Relaxed structures from a DFT study of an O vacancy near the interface of amorphous ZrO2 on amorphous Al2O3

They can include metastable forms and reference structures, such as a clean host or a free molecule. Learned potentials proposed many of the starting structures, and made any amorphous part.

A reaction's end (Al52HO157Zr40, charge +1), relaxed in HSE06:
250
Lattice="11 0 0 0 11 0 0 0 23.5601" pbc="T T T"
Al 3.274 7.123 0.088
O 0.688 4.492 0.151
Zr 0.004 6.534 0.181
Zr 4.612 2.203 0.412
Zr 1.091 9.446 0.358
O 9.589 3.07 0.523
O 7.075 7.246 0.5
O 2.285 0.121 0.589
O 3.727 5.396 0.562
Zr 8.11 1.758 0.804
O 10.059 8.263 1.045
Zr 8 8.91 1.051
Zr 4.453 9.968 1.079
O 1.667 7.558 1.279
O 4.346 7.747 1.447
O 8.569 10.915 1.417
O 7.399 4.981 1.585
O 0.837 1.925 1.671
O 6.284 9.802 1.76
Zr 5.329 5.739 1.88
O 4.316 1.016 1.986
O 4.977 3.616 2.008
Zr 10.979 3.788 2.146
O 10.191 5.819 2.098
O 0.711 9.828 2.352
O 6.934 1.571 2.552
Zr 2.047 0.561 2.755
O 3.295 9.813 2.773
Zr 10.595 8.125 3.041
O 1.602 4.298 3.054
O 8.455 8.925 3.107
Zr 2.942 7.869 3.223
Zr 8.282 5.328 3.368
O 3.91 6.098 3.378
O 6.628 6.671 3.375
Zr 7.429 10.772 3.463
Zr 5.183 2.304 3.564
O 9.481 3.596 3.564
O 1.198 7.183 3.858
O 3.273 1.549 4.101
O 9.086 0.744 4.152
O 6.957 3.902 4.202
O 9.363 6.951 4.366
O 6.003 9.531 4.434
O 0.971 0.713 4.469
Zr 2.711 4.851 4.565
O 4.438 3.802 4.704
Zr 7.428 7.925 4.848
Zr 8.356 2.491 4.999
O 10.808 8.985 4.952
O 6.528 1.389 5.086
O 3.412 8.243 5.339
Zr 10.378 10.854 5.515
O 8.396 9.734 5.607
O 1.795 3.35 5.657
O 7.518 5.973 5.692
Zr 2.331 1.375 5.957
Zr 5.874 4.675 5.968
O 1.548 5.906 5.966
Zr 10.827 7.144 6.008
Zr 4.83 9.506 6.136
O 4.162 0.438 6.291
O 9.993 1.927 6.281
O 10.197 5.16 6.297
O 4.164 5.797 6.341
O 6.509 8.326 6.638
O 7.731 3.471 6.687
O 1.284 10.864 6.781
Zr 2.905 7.112 7.125
O 4.939 3.264 7.227
Zr 0.759 4.148 7.19
O 1.059 8.125 7.33
Zr 5.756 1.434 7.522
Zr 8.5 5.263 7.521
O 9.379 7.314 7.61
Zr 7.827 9.716 7.56
O 9.907 10.456 7.561
O 7.779 0.821 7.731
O 1.551 2.331 7.925
O 6.441 5.32 7.946
O 5.829 10.343 7.885
O 3.785 8.737 7.958
Zr 9.572 1.629 8.272
O 10.058 3.755 8.426
O 1.688 5.576 8.383
Zr 0.72 9.878 8.446
O 4.045 1.006 8.881
Zr 5.19 4.264 9.086
O 6.214 2.456 9.273
O 10.971 0.694 9.528
O 8.626 5.609 9.547
O 8.391 9.254 9.479
Zr 4.328 10.051 9.534
O 3.294 3.623 9.651
O 2.206 10.452 9.748
Zr 2.302 1.78 9.753
O 4.243 6.013 9.78
Zr 9.483 7.454 9.928
O 0.162 8.635 10.03
O 9.004 2.217 10.148
Zr 2.24 5.354 10.23
O 5.763 8.51 10.234
O 0.934 3.808 10.62
Zr 9.641 4.113 10.636
O 5.89 10.972 10.625
O 2.383 7.294 10.75
O 5.606 4.013 11.144
O 10.6 6.091 11.133
Zr 5.659 1.89 11.152
Zr 7.331 9.654 11.196
Zr 4.519 7.382 11.253
O 3.738 1.622 11.44
O 3.672 9.27 11.428
Zr 10.218 0.93 11.485
O 8.467 7.874 11.6
Zr 1.587 9.002 11.633
O 1.333 1.488 11.711
O 8.245 0.37 11.931
O 8.264 4.478 12.134
O 10.268 2.826 12.252
Al 0.975 3.258 12.34
Al 6.552 4.833 12.31
O 6.186 6.568 12.261
O 10.965 10.148 12.286
H 3.282 5.894 12.451
Al 2.762 1.246 12.902
Al 10.816 6.303 12.894
O 6.484 2.1 12.974
Al 7.594 7.364 13.132
O 1.141 7.506 13.132
O 0.793 4.846 13.235
O 6.986 9.117 13.154
O 2.121 10.488 13.398
Al 8.117 1.347 13.537
O 2.253 2.907 13.551
O 9.136 6.323 13.696
O 4.256 0.659 13.826
O 9.851 0.797 13.819
Al 2.691 6.633 13.899
O 3.616 8.193 14.047
O 6.645 4.644 14.066
Al 0.325 10.701 14.07
Al 8.43 4.578 14.158
Al 5.633 1.527 14.448
O 8.665 2.842 14.442
Al 3.604 10.036 14.422
O 7.049 0.457 14.729
O 4.386 5.882 14.662
Al 6.868 9.685 14.84
Al 1.541 4.081 14.866
O 6.803 7.346 14.906
O 0.855 1.206 15.093
Al 10.232 2.142 15.091
Al 4.938 7.546 15.177
Al 5.412 4.637 15.314
O 1.955 5.827 15.322
O 5.185 9.497 15.406
O 10.807 9.657 15.396
O 10.832 3.853 15.484
O 5.219 2.849 15.552
O 8.232 9.18 15.841
O 3.043 10.764 15.949
O 8.429 5.22 15.979
Al 8.211 7.315 16.105
Al 2.188 1.317 16.238
O 2.383 3.175 16.191
O 9.984 7.088 16.393
O 9.603 1.226 16.48
Al 10.227 5.188 16.63
Al 9.316 10.426 16.551
Al 0.053 8.468 16.686
O 4.353 7.391 16.839
O 5.84 4.89 17.07
Al 2.209 6.23 17.054
Al 4.339 10.301 17.174
O 5.256 0.761 17.342
Al 5.48 2.433 17.32
O 1.616 7.915 17.356
O 7.226 2.849 17.532
Al 7.63 4.656 17.514
O 0.677 5.495 17.585
Al 8.486 1.656 17.745
O 7.359 7.148 17.684
O 10.353 9.71 17.815
O 8.018 10.972 17.822
O 2.45 1.522 17.947
Al 2.512 3.364 17.988
Al 5.622 7.635 18.006
O 9.543 4.353 18.111
O 3.168 5.172 18.102
O 5.557 9.368 18.189
O 2.977 10.058 18.401
O 4.38 3.158 18.588
Al 4.883 4.98 18.643
Al 2.121 8.653 18.894
Al 6.917 10.204 18.918
O 1.131 3.53 19.154
O 9.091 2.042 19.323
Al 0.106 5.033 19.255
O 7.581 5.097 19.259
O 5.299 6.587 19.363
Al 10.672 10.367 19.43
Al 2.655 0.489 19.457
Al 7.995 6.922 19.47
O 9.725 6.808 19.687
O 7.66 8.806 19.711
O 0.833 0.616 19.764
Al 8.772 3.814 19.778
O 0.652 8.966 19.845
O 1.103 6.212 20.201
O 3.017 7.902 20.184
O 6.666 0.4 20.276
Al 0.968 2.292 20.403
O 2.722 1.987 20.472
O 5.303 4.425 20.455
Al 3.942 3.205 20.592
Al 10.994 7.53 20.618
O 9.417 10.772 20.571
Al 8.223 1.262 20.713
O 10.211 4.206 20.751
O 3.709 10.614 20.77
Al 2.668 6.292 21.03
O 7.788 3.018 21.053
Al 5.685 6.066 21.181
O 7.244 6.928 21.192
Al 5.239 0.252 21.446
O 2.953 4.51 21.369
Al 7.219 8.664 21.413
Al 3.933 8.861 21.396
O 5.024 2.208 21.614
O 5.636 9.342 21.682
Al 6.341 3.443 21.855
O 4.292 6.936 21.95
O 0.42 2.396 22.111
O 0.055 8.045 22.325
Al 9.49 10.612 22.32
O 8.427 0.994 22.487
Al 10.308 3.832 22.559
O 6.342 5.05 22.601
O 8.365 9.281 22.598
O 1.923 6.329 22.688
O 9.386 5.49 22.955
Al 2.461 4.528 23.132
O 3.095 8.915 23.061
O 0.029 10.934 23.068
O 5.05 0.309 23.228
Al 1.238 1.518 23.5
O 6.546 2.67 23.51
O 2.739 2.755 23.456
Al 7.709 5.705 23.506

A reaction's end (Al52HO157Zr40, charge +1), relaxed in HSE06:
250
Lattice="11 0 0 0 11 0 0 0 23.5601" pbc="T T T"
O 0.69 4.5 0.148
Al 3.274 7.129 0.074
Zr 0.003 6.54 0.18
Zr 4.611 2.219 0.409
Zr 1.082 9.45 0.352
O 9.587 3.078 0.52
O 3.728 5.402 0.547
O 7.056 7.228 0.538
O 2.279 0.124 0.583
Zr 8.107 1.762 0.799
O 10.041 8.265 1.034
Zr 7.98 8.913 1.031
Zr 4.437 9.978 1.07
O 1.659 7.559 1.274
O 4.335 7.755 1.439
O 8.558 10.913 1.404
O 7.397 4.965 1.593
O 0.833 1.931 1.662
O 6.269 9.807 1.752
Zr 5.328 5.756 1.874
O 4.299 1.027 1.981
O 4.97 3.625 2.003
Zr 10.969 3.792 2.143
O 10.186 5.823 2.094
O 0.698 9.828 2.346
O 6.919 1.57 2.535
Zr 2.037 0.566 2.748
O 3.283 9.816 2.767
O 1.594 4.302 3.044
Zr 10.568 8.13 3.031
O 8.433 8.92 3.094
Zr 2.918 7.872 3.214
Zr 8.267 5.319 3.376
O 3.891 6.106 3.365
O 6.606 6.66 3.377
Zr 7.404 10.768 3.455
Zr 5.172 2.305 3.553
O 9.469 3.593 3.561
O 1.171 7.189 3.858
O 9.072 0.74 4.128
O 3.262 1.549 4.098
O 6.939 3.89 4.201
O 9.342 6.949 4.36
O 5.978 9.516 4.427
O 0.956 0.718 4.459
Zr 2.703 4.852 4.556
O 4.423 3.798 4.698
Zr 7.407 7.922 4.839
O 10.781 8.986 4.943
Zr 8.335 2.479 4.986
O 6.516 1.368 5.058
O 3.387 8.236 5.338
Zr 10.358 10.857 5.493
O 1.778 3.35 5.643
O 8.367 9.739 5.589
O 7.499 5.961 5.685
Zr 2.319 1.377 5.948
Zr 5.851 4.663 5.968
O 1.535 5.901 5.955
Zr 10.817 7.135 5.985
Zr 4.806 9.489 6.131
O 4.147 0.424 6.282
O 9.97 1.915 6.266
O 10.185 5.158 6.288
O 4.147 5.791 6.332
O 6.493 8.313 6.63
O 7.717 3.461 6.679
O 1.271 10.863 6.766
Zr 2.885 7.093 7.131
O 4.913 3.244 7.223
Zr 0.754 4.147 7.183
O 1.041 8.118 7.314
Zr 5.717 1.407 7.527
Zr 8.48 5.25 7.5
Zr 7.803 9.71 7.543
O 9.884 10.454 7.544
O 9.356 7.308 7.597
O 7.749 0.812 7.715
O 1.551 2.33 7.91
O 6.412 5.3 7.942
O 5.806 10.318 7.889
O 3.77 8.714 7.966
Zr 9.544 1.621 8.254
O 10.044 3.744 8.406
O 1.695 5.562 8.374
Zr 0.694 9.872 8.411
O 3.999 0.959 8.873
Zr 5.167 4.244 9.088
O 6.169 2.424 9.269
O 10.96 0.701 9.508
O 8.586 5.59 9.525
O 8.364 9.247 9.46
Zr 4.322 10.008 9.555
Zr 2.291 1.771 9.742
O 3.269 3.602 9.666
O 4.209 5.983 9.798
O 2.171 10.399 9.769
Zr 9.443 7.445 9.885
O 0.118 8.637 9.988
O 8.973 2.211 10.126
Zr 2.207 5.338 10.252
O 5.754 8.51 10.29
O 0.884 3.805 10.597
Zr 9.631 4.103 10.6
O 5.88 10.97 10.609
O 2.333 7.286 10.746
O 5.644 3.991 11.129
O 10.565 6.084 11.073
Zr 5.657 1.872 11.162
Zr 7.307 9.629 11.183
Zr 4.441 7.326 11.281
O 3.734 1.611 11.435
Zr 10.198 0.936 11.466
Zr 1.547 9.058 11.541
O 3.642 9.24 11.458
O 8.454 7.855 11.583
O 1.326 1.503 11.698
O 8.239 0.364 11.933
O 8.295 4.478 12.137
O 10.247 2.82 12.237
Al 0.945 3.281 12.328
Al 6.583 4.811 12.299
O 6.178 6.53 12.288
O 10.957 10.177 12.258
Al 10.704 6.329 12.829
Al 2.745 1.263 12.895
O 6.494 2.081 12.987
Al 7.565 7.36 13.12
O 0.938 7.608 13.07
O 6.982 9.107 13.149
O 0.722 4.898 13.204
O 2.109 10.51 13.41
Al 8.13 1.32 13.546
O 2.23 2.945 13.529
O 9.078 6.335 13.698
Al 2.432 6.758 13.683
O 4.253 0.662 13.808
O 9.861 0.791 13.826
H 4.313 5.668 13.804
O 6.678 4.561 14.059
Al 8.465 4.554 14.148
Al 0.327 10.7 14.059
O 3.489 8.196 14.203
Al 5.653 1.476 14.434
Al 3.58 10.05 14.443
O 8.679 2.821 14.455
O 7.057 0.415 14.737
Al 1.564 4.143 14.832
O 4.568 5.76 14.766
Al 6.872 9.632 14.845
O 6.771 7.379 14.921
O 0.877 1.216 15.083
Al 10.258 2.144 15.088
O 2.03 5.882 15.242
Al 4.888 7.574 15.202
Al 5.595 4.481 15.415
O 5.177 9.489 15.411
O 10.82 9.665 15.397
O 10.851 3.874 15.456
O 5.299 2.719 15.657
O 8.247 9.17 15.854
O 8.438 5.209 15.978
O 3.124 10.862 15.968
Al 8.216 7.308 16.095
Al 2.197 1.373 16.226
O 2.401 3.216 16.163
O 9.994 7.085 16.38
O 9.656 1.233 16.493
Al 10.269 5.208 16.61
Al 9.329 10.428 16.555
Al 0.064 8.468 16.683
O 4.304 7.285 16.84
Al 2.317 6.273 16.997
O 5.899 4.868 17.121
Al 4.321 10.319 17.229
O 1.632 7.929 17.347
Al 5.553 2.348 17.444
O 0.749 5.507 17.529
O 5.371 0.666 17.648
O 7.282 2.853 17.59
Al 7.692 4.684 17.561
O 7.358 7.11 17.671
Al 8.559 1.668 17.769
O 10.364 9.702 17.816
O 8.042 10.998 17.816
O 2.494 1.558 17.933
Al 2.53 3.397 17.966
Al 5.61 7.574 17.99
O 9.589 4.4 18.117
O 3.205 5.157 18.085
O 5.506 9.291 18.145
O 2.941 10.079 18.399
O 4.413 3.142 18.613
Al 4.905 4.949 18.669
Al 6.803 10.293 18.827
Al 2.109 8.659 18.896
O 1.149 3.542 19.129
Al 0.154 5.049 19.211
O 9.153 2.061 19.35
O 7.625 5.119 19.299
O 5.3 6.564 19.364
Al 10.671 10.377 19.427
Al 2.645 0.515 19.455
Al 7.991 6.977 19.468
O 7.588 8.868 19.642
O 0.823 0.646 19.727
O 9.716 6.888 19.681
Al 8.808 3.835 19.808
O 0.665 8.994 19.864
O 1.11 6.244 20.171
O 3.031 7.916 20.172
O 6.664 0.42 20.28
Al 0.95 2.315 20.391
O 2.704 2.002 20.481
O 5.312 4.426 20.473
Al 3.936 3.208 20.605
Al 10.996 7.554 20.62
O 9.421 10.772 20.575
Al 8.233 1.261 20.71
O 10.256 4.233 20.75
O 3.706 10.634 20.756
Al 2.674 6.307 21.019
O 7.804 3.022 21.053
Al 5.701 6.085 21.184
O 7.232 6.992 21.174
Al 5.234 0.273 21.447
O 2.948 4.524 21.356
Al 7.204 8.735 21.351
Al 3.928 8.882 21.389
O 5.023 2.218 21.619
O 5.62 9.372 21.69
Al 6.351 3.454 21.848
O 4.294 6.946 21.944
O 0.412 2.399 22.106
O 0.06 8.058 22.329
Al 9.485 10.614 22.323
O 8.425 0.999 22.486
Al 10.315 3.841 22.56
O 6.372 5.067 22.587
O 8.345 9.288 22.581
O 1.92 6.338 22.674
O 9.386 5.497 22.952
Al 2.459 4.538 23.122
O 3.086 8.923 23.051
O 0.024 10.941 23.066
O 5.04 0.326 23.23
O 2.737 2.764 23.444
Al 1.236 1.523 23.493
O 6.547 2.685 23.505
Al 7.718 5.702 23.529
